Relaxed crystal structures

CsPO3 (P21), relaxed in r2SCAN:
{"group": "P2_1", "cell": {"a": 7.347, "b": 4.359, "c": 6.684, "beta": 111.66}, "sites": [["Cs", "2a", 0.7048, 0.792, 0.3277], ["P", "2a", 0.1277, -0.08, 0.1252], ["O", "2a", 0.9516, 0.1696, 0.0661], ["O", "2a", 0.1374, 0.7829, 0.333], ["O", "2a", 0.3041, 0.0614, 0.1049]]}

Cs2P4O11 (C2), relaxed in r2SCAN:
{"group": "C2", "cell": {"a": 18.962, "b": 4.342, "c": 7.526, "beta": 103.64}, "sites": [["Cs", "4c", 0.8488, 0.147, 0.3181], ["P", "4c", 0.9475, -0.0489, 0.8272], ["P", "4c", 0.8446, 0.4467, 0.8369], ["O", "4c", 0.9069, 0.189, 0.9255], ["O", "4c", 0.8944, 0.6842, 0.7455], ["O", "4c", 0.9832, 0.0807, 0.6925], ["O", "4c", 0.7931, 0.3057, 0.6806], ["O", "4c", 0.8253, 0.5985, 0.994], ["O", "2a", 0, 0.7912, 0]]}

Cs2P4O11 (C2), relaxed in r2SCAN:
{"group": "C2", "cell": {"a": 8.078, "b": 14.748, "c": 5.71, "beta": 108.11}, "sites": [["Cs", "2b", 0, 0.71, 0.5], ["Cs", "2b", 0, 0.3911, 0.5], ["P", "4c", 0.8706, 0.0456, 0.2571], ["P", "2a", 0, 0.1918, 0], ["P", "2a", 0, 0.8929, 0], ["O", "2b", 0, 0.089, 0.5], ["O", "4c", 0.6999, 1.0235, 0.2782], ["O", "4c", 0.1013, 0.2365, 0.2297], ["O", "4c", 0.1657, 0.8449, 0.1099], ["O", "4c", -0.0156, 0.9651, 0.2123], ["O", "4c", 0.8606, 0.1184, 0.0547]]}

Cs2P4O11 (C2), relaxed in r2SCAN:
{"group": "C2", "cell": {"a": 13.24, "b": 8.64, "c": 5.733, "beta": 107.85}, "sites": [["Cs", "4c", 0.1894, 0.565, 0.6143], ["P", "4c", 0.9278, 0.0126, 0.2581], ["P", "2a", 0, 0.2667, 0], ["P", "2a", 0, 0.7627, 0], ["O", "2b", 0, 0.0947, 0.5], ["O", "4c", 0.8264, 0.9535, 0.2709], ["O", "4c", 0.0594, 0.3415, 0.2308], ["O", "4c", 0.1044, 0.687, 0.0639], ["O", "4c", 0.0093, 0.8888, 0.2228], ["O", "4c", 0.9149, 0.1393, 0.0563]]}

Cs2P4O11 (C2), relaxed in r2SCAN:
{"group": "C2", "cell": {"a": 6.623, "b": 17.115, "c": 7.481, "beta": 123.14}, "sites": [["Cs", "2b", 0, 0.012, 0.5], ["Cs", "2b", 0, 0.749, 0.5], ["P", "4c", 0.7513, 0.9906, 0.9137], ["P", "2b", 0, 0.4038, 0.5], ["P", "2a", 0, 0.6183, 0], ["O", "2a", 0, 0.0377, 0], ["O", "4c", 0.679, 0.9691, 0.6825], ["O", "4c", 0.5649, 0.0568, 0.866], ["O", "4c", 0.779, 0.9292, 0.0601], ["O", "4c", 0.3521, 0.8662, 0.5667], ["O", "4c", 0.7237, 0.1558, 0.1693]]}

CsKP4O11 (C2), relaxed in r2SCAN:
{"group": "C2", "cell": {"a": 6.465, "b": 17.037, "c": 7.217, "beta": 122.75}, "sites": [["K", "2b", 0, 0.012, 0.5], ["Cs", "2b", 0, 0.7719, 0.5], ["P", "4c", 0.7485, 1.033, 0.9155], ["P", "2b", 0, 0.4389, 0.5], ["P", "2a", 0, 0.6616, 0], ["O", "2a", 0, 0.0805, 0], ["O", "4c", 0.6858, 1.0045, 0.6846], ["O", "4c", 0.5528, 0.099, 0.8514], ["O", "4c", 0.7756, 0.9749, 0.0752], ["O", "4c", 0.3506, 0.9011, 0.5718], ["O", "4c", 0.7325, 0.1992, 0.1656]]}

Cs2P4O11 (C2), relaxed in r2SCAN:
{"group": "C2", "cell": {"a": 15.4, "b": 4.41, "c": 10.227, "beta": 115.67}, "sites": [["Cs", "4c", 0.3032, 0.09, 0.2608], ["P", "4c", 0.9802, 0.9779, 0.1262], ["P", "4c", 0.0961, 0.4771, 0.3133], ["O", "4c", 0.0622, 0.2205, 0.1822], ["O", "4c", 0.0043, 0.7151, 0.2388], ["O", "4c", 0.882, 0.0895, 0.0826], ["O", "4c", 0.0873, 0.3463, 0.4388], ["O", "4c", 0.1827, 0.6156, 0.3118], ["O", "2a", 0, 0.8249, 0]]}

Cs2P4O11 (C2), relaxed in r2SCAN:
{"group": "C2", "cell": {"a": 17.865, "b": 4.365, "c": 7.828, "beta": 104.94}, "sites": [["Cs", "4c", 0.1485, 0, 0.6632], ["P", "4c", 0.0544, 0.6378, 0.1723], ["P", "4c", 0.164, 0.1373, 0.1691], ["O", "2a", 0, 0.4807, 0], ["O", "4c", 0.0146, 0.7639, 0.2977], ["O", "4c", 0.0985, 0.8767, 0.084], ["O", "4c", 0.1101, 0.3704, 0.256], ["O", "4c", 0.1829, 0.2955, 0.02], ["O", "4c", 0.2206, 0.0034, 0.3223]]}

Cs2P4O11 (P1), relaxed in r2SCAN:
{"group": "P1", "cell": {"a": 4.42, "b": 8.069, "c": 9.832, "alpha": 67.55, "beta": 85.36, "gamma": 73.7}, "sites": [["Cs", "1a", 0, 0, 0], ["Cs", "1a", 0.4592, 0.3078, 0.4594], ["P", "1a", 0.2597, 0.8139, 0.6324], ["P", "1a", 0.3841, 0.48, 0.8988], ["P", "1a", 0.8291, 0.5228, 0.0844], ["P", "1a", 0.8192, 0.7648, 0.4492], ["O", "1a", 0.0787, 0.588, 0.9537], ["O", "1a", 0.0634, 0.97, 0.6686], ["O", "1a", 0.0829, 0.7035, 0.5825], ["O", "1a", 0.3548, 0.3264, 0.8612], ["O", "1a", 0.4721, 0.6482, 0.7671], ["O", "1a", 0.5118, 0.8757, 0.5184], ["O", "1a", 0.6, 0.6979, 0.0783], ["O", "1a", 0.6621, 0.414, 0.0125], ["O", "1a", 0.774, 0.5872, 0.4584], ["O", "1a", 0.8988, 0.9095, 0.3184], ["O", "1a", 1.0062, 0.3771, 0.2161]]}
